Relaxed surfaces of Y2BiO (P4/nmm)

Miller indices refer to the conventional cell with roughly a = 4.5 Å, c = 8.9 Å. A slab's termination, or an adsorbate's site, needn't be the most stable one. Unless it was free, the lattice is the bulk crystal's, which may come from another functional.

A (001) slab (4 Bi, 4 O and 8 Y atoms), relaxed in r2SCAN+rVV10:
16
Lattice="4.4781 0 0 0 4.4781 0 0 0 30.0897" pbc="T T F"
Y 1.12 1.12 7.803
Bi 3.359 3.359 7.823
O 1.12 1.12 9.966
Y 3.359 1.12 10.683
Y 1.12 3.359 10.683
O 3.359 3.359 11.28
Bi 1.12 1.12 13.279
Y 3.359 3.359 13.659
Y 1.12 1.12 16.431
Bi 3.359 3.359 16.811
O 1.12 1.12 18.81
Y 3.359 1.12 19.407
Y 1.12 3.359 19.407
O 3.359 3.359 20.124
Bi 1.12 1.12 22.267
Y 3.359 3.359 22.287

A (110) slab (8 Bi, 8 O and 16 Y atoms), relaxed in r2SCAN+rVV10:
32
Lattice="6.3331 0 0 0 8.8113 0 0 0 27.9661" pbc="T T F"
Y 1.583 0 7.942
Bi 6.287 2.631 8.953
Bi 3.213 6.181 8.953
O 2.974 0.821 9.332
O 0.193 7.99 9.332
Y 3.128 3.071 9.556
Y 0.038 5.74 9.556
Y 4.75 0 10.46
Y 1.583 0 10.994
O 6.252 0.644 12.294
Y 6.265 2.978 12.27
Y 3.234 5.834 12.27
O 3.248 8.168 12.294
Bi 3.095 2.642 12.553
Bi 0.072 6.17 12.553
Y 4.75 0 13.856
Y 1.583 0 14.11
Bi 6.261 2.642 15.413
Bi 3.238 6.17 15.413
O 3.085 0.644 15.672
Y 3.099 2.978 15.696
Y 0.068 5.834 15.696
O 0.081 8.168 15.672
Y 4.75 0 16.972
Y 1.583 0 17.507
Y 6.295 3.071 18.411
Y 3.205 5.74 18.411
O 6.14 0.821 18.634
O 3.36 7.99 18.634
Bi 3.121 2.631 19.013
Bi 0.046 6.181 19.013
Y 4.75 0 20.024

A (111) slab (8 Bi, 8 O and 16 Y atoms), relaxed in r2SCAN+rVV10:
32
Lattice="6.3331 0 0 3.1665 9.363 0 0 0 26.7765" pbc="T T F"
O 6.333 0.091 7.985
Bi 3.167 1.874 8.256
Y 6.333 2.155 8.644
Y 4.742 8.384 8.914
Y 7.924 8.384 8.914
Bi 6.333 5.393 9.126
Y 3.167 4.876 9.551
O 3.167 7.145 10.147
O 6.333 8.382 10.644
Bi 6.333 0.876 11.445
Y 3.167 1.208 11.413
Y 4.749 7.234 11.899
Y 7.917 7.234 11.899
Y 6.333 3.947 12.273
Bi 3.167 4.196 12.518
O 6.333 6.093 13.143
O 3.167 7.278 13.634
Bi 6.333 9.176 14.258
Y 6.333 0.062 14.503
Y 4.751 6.137 14.878
Y 7.915 6.137 14.878
Bi 6.333 3.133 15.331
Y 3.167 2.801 15.364
O 3.167 4.99 16.132
O 6.333 6.227 16.629
Y 6.333 8.495 17.225
Bi 3.167 7.978 17.651
Y 4.757 4.988 17.862
Y 7.909 4.988 17.862
Y 6.333 1.854 18.132
Bi 3.167 2.135 18.52
O 6.333 3.918 18.791
